Relaxed structures: Fddd Sc2S3(001) on Cmcm Ta3N5(001)

2 cells of Sc2S3(001) on 4 of Ta3N5(001), with [100] along [100]; the film is strained by +4.9% and −1.4% in the plane and −1.1% along its normal. The learned potential PET-MAD placed the film on the substrate, for up to three pairs of terminations. DFT then relaxed up to 6 Å on each side of the interface, with the rest of the substrate held and the rest of the film rigid, and the same atoms of each slab alone.

The interface (100 N, 48 S, 32 Sc and 60 Ta atoms), relaxed in r2SCAN+rVV10:
240
Lattice="-7.7481 0 0 0 -10.2404 0 0 0 60.48" pbc="T T F"
N -5.814 -8.221 7.085
N -1.94 -8.221 7.085
N -3.877 -3.101 7.085
N -0.003 -3.101 7.085
Ta -3.877 -8.779 7.351
Ta -0.003 -8.779 7.351
Ta -5.814 -3.659 7.351
Ta -1.94 -3.659 7.351
N -5.813 -5.424 7.807
N -1.939 -5.424 7.807
N -3.876 -0.303 7.807
N -0.002 -0.303 7.807
Ta -5.812 -7 8.91
Ta -1.938 -7 8.91
Ta -3.875 -1.879 8.91
Ta -0.001 -1.879 8.91
N -3.875 -7.733 9.02
N -0.001 -7.733 9.02
N -5.812 -2.613 9.02
N -1.938 -2.613 9.02
N -5.809 -5.583 10.418
N -1.935 -5.583 10.418
N -7.746 -0.463 10.418
N -3.873 -0.463 10.418
N -5.812 -8.254 10.822
N -1.938 -8.254 10.822
N -3.875 -3.133 10.822
N -0.001 -3.133 10.822
Ta -7.745 -8.86 11.019
Ta -3.872 -8.86 11.019
Ta -5.809 -3.74 11.019
Ta -1.935 -3.74 11.019
Ta -5.811 -6.489 12.232
Ta -1.937 -6.489 12.232
Ta -3.874 -1.369 12.232
Ta 0 -1.369 12.232
N -3.874 -7.083 12.372
N 0 -7.083 12.372
N -5.811 -1.963 12.372
N -1.937 -1.963 12.372
N -3.874 -9.759 12.839
N 0 -9.759 12.839
N -5.811 -4.639 12.839
N -1.937 -4.639 12.839
Ta -3.874 -8.224 14.183
Ta 0 -8.224 14.183
N -5.811 -7.547 14.183
N -1.937 -7.547 14.183
Ta -5.811 -3.104 14.183
Ta -1.937 -3.104 14.183
N -3.874 -2.426 14.183
N 0 -2.426 14.183
N -3.874 -9.759 15.527
N 0 -9.759 15.527
N -5.811 -4.639 15.527
N -1.937 -4.639 15.527
N -3.874 -7.083 15.995
N 0 -7.083 15.995
N -5.811 -1.963 15.995
N -1.937 -1.963 15.995
Ta -5.811 -6.489 16.135
Ta -1.937 -6.489 16.135
Ta -3.874 -1.369 16.135
Ta 0 -1.369 16.135
Ta -3.874 -8.872 17.368
Ta 0 -8.872 17.368
Ta -5.811 -3.752 17.368
Ta -1.937 -3.752 17.368
N -5.811 -8.278 17.508
N -1.937 -8.278 17.508
N -3.874 -3.158 17.508
N 0 -3.158 17.508
N -5.811 -5.602 17.975
N -1.937 -5.602 17.975
N -3.874 -0.482 17.975
N 0 -0.482 17.975
N -3.874 -7.814 19.319
N 0 -7.814 19.319
Ta -5.811 -7.136 19.319
Ta -1.937 -7.136 19.319
N -5.811 -2.694 19.319
N -1.937 -2.694 19.319
Ta -3.874 -2.016 19.319
Ta 0 -2.016 19.319
N -5.811 -5.602 20.663
N -1.937 -5.602 20.663
N -3.874 -0.482 20.663
N 0 -0.482 20.663
N -5.811 -8.278 21.131
N -1.937 -8.278 21.131
N -3.874 -3.158 21.131
N 0 -3.158 21.131
Ta -3.874 -8.872 21.271
Ta 0 -8.872 21.271
Ta -5.811 -3.752 21.271
Ta -1.937 -3.752 21.271
Ta -5.811 -6.489 22.504
Ta -1.937 -6.489 22.504
Ta -3.874 -1.369 22.504
Ta 0 -1.369 22.504
N -3.874 -7.083 22.644
N 0 -7.083 22.644
N -5.811 -1.963 22.644
N -1.937 -1.963 22.644
N -3.874 -9.759 23.111
N 0 -9.759 23.111
N -5.811 -4.639 23.111
N -1.937 -4.639 23.111
Ta -3.874 -8.224 24.455
Ta 0 -8.224 24.455
N -5.811 -7.547 24.455
N -1.937 -7.547 24.455
Ta -5.811 -3.104 24.455
Ta -1.937 -3.104 24.455
N -3.874 -2.426 24.455
N 0 -2.426 24.455
N -3.874 -9.759 25.799
N 0 -9.759 25.799
N -5.811 -4.639 25.799
N -1.937 -4.639 25.799
N -3.874 -7.083 26.267
N 0 -7.083 26.267
N -5.811 -1.963 26.267
N -1.937 -1.963 26.267
Ta -5.811 -6.489 26.407
Ta -1.937 -6.489 26.407
Ta -3.874 -1.369 26.407
Ta 0 -1.369 26.407
Ta -3.897 -8.875 27.615
Ta -0.018 -8.854 27.619
Ta -1.914 -3.755 27.615
Ta -5.793 -3.734 27.62
N -5.838 -8.25 27.799
N -1.966 -8.288 27.781
N -3.845 -3.167 27.782
N -7.72 -3.131 27.797
N -1.956 -5.604 28.215
N -3.854 -0.484 28.215
N -5.842 -5.576 28.271
N -7.714 -0.456 28.27
N -3.973 -7.804 29.588
N -0.045 -7.797 29.581
Ta -2.009 -7.12 29.646
N -5.768 -2.68 29.585
N -1.837 -2.68 29.583
Ta -3.806 -2.001 29.645
Ta -5.867 -7.063 29.656
Ta -7.69 -1.943 29.657
N -1.899 -5.612 30.871
N -3.92 -0.491 30.871
N -5.77 -5.582 31.088
N -0.048 -0.462 31.083
Ta -3.936 -8.973 31.31
Ta -0.09 -8.86 31.34
N -2.055 -8.399 31.298
Ta -1.88 -3.849 31.298
N -3.755 -3.277 31.286
Ta -5.721 -3.743 31.353
N -5.923 -8.137 31.485
N -7.637 -3.017 31.493
Sc -5.346 -6.582 33.066
Sc -0.461 -1.453 33.06
S -4.588 -9.08 33.714
S -0.591 -9.113 33.718
S -5.151 -4.003 33.716
S -1.271 -3.952 33.709
S -3.213 -6.395 35.111
S -2.583 -1.314 35.095
S -6.834 -1.491 35.237
Sc -2.676 -8.94 35.291
S -6.714 -6.644 35.255
Sc -7.032 -4.107 35.349
Sc -3.077 -3.829 35.419
Sc -6.569 -9.216 35.477
S -4.609 -9.058 37.059
S -0.911 -9.096 37.121
Sc -4.811 -6.507 37.097
S -5.045 -3.974 37.053
S -1.038 -3.937 37.138
Sc -0.981 -1.39 37.087
Sc -2.891 -9.075 38.897
Sc -6.765 -3.955 38.897
S -6.664 -6.502 38.996
S -2.996 -6.526 38.996
S -6.87 -1.406 38.996
S -2.79 -1.381 38.996
S -4.7 -9.075 40.745
S -1.081 -9.074 40.744
Sc -0.955 -6.514 40.659
S -4.955 -3.954 40.744
S -0.826 -3.955 40.745
Sc -4.829 -1.394 40.659
Sc -4.83 -6.514 40.829
Sc -0.956 -1.394 40.829
S -6.866 -6.502 42.494
S -2.795 -6.522 42.493
S -6.669 -1.402 42.493
S -2.992 -1.381 42.494
Sc -2.891 -9.072 42.591
Sc -6.765 -3.951 42.591
Sc -0.954 -6.513 44.347
Sc -4.828 -1.393 44.347
S -4.732 -9.083 44.447
S -1.054 -9.062 44.445
S -0.858 -3.963 44.447
S -4.928 -3.942 44.445
Sc -6.766 -9.075 46.109
Sc -2.892 -3.954 46.109
S -6.892 -6.515 46.195
S -2.762 -6.513 46.194
S -6.636 -1.393 46.194
S -3.018 -1.394 46.195
Sc -2.893 -9.073 46.281
Sc -6.766 -3.953 46.281
S -4.933 -9.085 47.944
S -0.855 -9.063 47.943
S -1.059 -3.964 47.944
S -4.729 -3.943 47.943
Sc -0.953 -6.515 48.041
Sc -4.827 -1.394 48.041
Sc -6.768 -9.075 49.729
Sc -2.894 -3.955 49.729
S -6.859 -6.531 49.888
S -2.803 -6.496 49.888
S -6.676 -1.376 49.888
S -2.985 -1.411 49.888
S -4.91 -9.06 51.594
S -0.879 -9.093 51.594
S -4.753 -3.973 51.594
S -1.036 -3.939 51.594
Sc -4.831 -6.515 51.683
Sc -0.959 -6.515 51.735
Sc -4.833 -1.395 51.735
Sc -0.957 -1.395 51.683
Sc -6.769 -9.073 53.183
Sc -2.895 -3.953 53.183
S -6.746 -6.643 53.417
S -2.921 -6.386 53.418
S -2.872 -1.522 53.417
S -6.795 -1.265 53.418

The strained slab of Fddd Sc2S3(001) alone (48 S and 32 Sc atoms), relaxed in r2SCAN+rVV10:
80
Lattice="-7.7481 0 0 0 -10.2404 0 0 0 33.6" pbc="T T F"
S -0.926 -9.241 6.857
S -4.852 -8.992 6.857
S -4.801 -4.121 6.857
S -0.979 -3.872 6.857
Sc -4.827 -6.556 7.075
Sc -0.952 -1.436 7.075
Sc -2.889 -9.117 8.531
Sc -6.764 -3.997 8.532
Sc -6.761 -9.117 8.59
Sc -2.889 -3.996 8.589
S -6.678 -6.574 8.673
S -2.976 -6.54 8.672
S -2.803 -1.453 8.672
S -6.849 -1.42 8.673
S -4.732 -9.099 10.383
S -1.047 -9.133 10.383
S -4.921 -4.013 10.383
S -0.858 -3.979 10.383
Sc -4.826 -6.556 10.546
Sc -0.952 -1.436 10.546
Sc -2.888 -9.117 12.228
Sc -6.762 -3.997 12.228
S -2.993 -6.568 12.327
S -6.661 -6.544 12.327
S -6.867 -1.448 12.327
S -2.787 -1.423 12.327
Sc -0.952 -6.556 13.99
Sc -4.826 -1.435 13.99
S -4.697 -9.117 14.076
S -1.078 -9.116 14.075
S -4.952 -3.996 14.075
S -0.823 -3.997 14.076
Sc -4.827 -6.556 14.16
Sc -0.953 -1.436 14.16
S -2.792 -6.564 15.824
S -6.863 -6.543 15.826
S -6.666 -1.444 15.824
S -2.989 -1.423 15.826
Sc -2.888 -9.114 15.923
Sc -6.762 -3.993 15.923
Sc -0.951 -6.555 17.678
Sc -4.825 -1.435 17.678
S -4.729 -9.125 17.779
S -1.051 -9.104 17.776
S -4.925 -3.983 17.776
S -0.855 -4.005 17.779
Sc -6.763 -9.117 19.44
Sc -2.889 -3.996 19.44
S -6.889 -6.556 19.527
S -2.759 -6.555 19.525
S -6.633 -1.435 19.525
S -3.015 -1.436 19.527
Sc -2.889 -9.115 19.613
Sc -6.763 -3.995 19.613
S -4.93 -9.127 21.276
S -0.852 -9.105 21.275
S -4.726 -3.985 21.275
S -1.056 -4.006 21.276
Sc -0.95 -6.556 21.372
Sc -4.824 -1.436 21.372
Sc -6.765 -9.117 23.06
Sc -2.891 -3.997 23.06
S -6.856 -6.573 23.22
S -2.8 -6.538 23.219
S -2.982 -1.453 23.22
S -6.673 -1.418 23.219
S -4.907 -9.101 24.925
S -0.876 -9.135 24.926
S -4.75 -4.015 24.926
S -1.033 -3.981 24.925
Sc -4.828 -6.557 25.015
Sc -0.954 -1.437 25.015
Sc -0.956 -6.557 25.067
Sc -4.83 -1.436 25.067
Sc -6.766 -9.115 26.515
Sc -2.892 -3.995 26.515
S -6.743 -6.684 26.749
S -2.918 -6.428 26.75
S -2.869 -1.564 26.749
S -6.792 -1.307 26.75
